Trigonal Li2CaAg2P2 from first principles

Li2CaAg2P2 was modelled from Li2CaAg2As2 (R-3m; itself a constructed crystal) by replacing As by P.

Method
We optimised the atoms and lattice with plane-wave r2SCAN in VASP, keeping the symmetry. For comparison we relaxed it with PBEsol (VASP) and the machine-learned potential PET-OMAD-S.

Computing times, on virtual CPUs of a shared AMD EPYC server
Method | k-points | One run
r2SCAN (VASP) | 10×10×10 | 4.1 min on 2 CPUs
PBEsol (VASP) | 10×10×10 | 96 s on 2 CPUs
HSE06 (VASP) | 8×8×8 | 25 min on 16 CPUs
PET-OMAD-S | n/a | under 1 s on 1 CPU
One run is the wall time to compute the 7-atom cell from scratch, at fixed geometry with those k-points, plus any analysis of its bands, orbitals and charges, which differs between methods. HSE06 (VASP) takes its exact exchange from every second k-point along each axis.

The formation energy's elemental references include orthorhombic P. The density of states is a broadened average over interpolated bands, and can be 20% or more from the value at the Fermi level itself.

Structure
The crystal is trigonal, R-3m (No. 166, hexagonal axes), with a = 4.313 Å, c = 22.740 Å. Its sites are Li 6c (0, 0, 0.1397); Ca 3a (0, 0, 0); P 6c (0, 0, 0.2514); Ag 6c (0, 0, 0.4284).

Properties
Property | Method and value
Formation energy (eV/atom) | r2SCAN gives −0.704, PBEsol gives −0.644, PET-OMAD-S gives −0.645
Volume per atom (Å³) | r2SCAN gives 17.45, PBEsol gives 16.85, PET-OMAD-S gives 16.84
Bulk modulus (GPa) | PET-OMAD-S gives 60
Density of states at E_F (states/eV per atom) | r2SCAN gives 0.07, PBEsol gives 0.13

It has no band gap in r2SCAN, and the states at the Fermi level are mainly Ag p and P p.

Stability
At 0 K, PET-OMAD-S finds no imaginary vibration in a supercell of 28 atoms.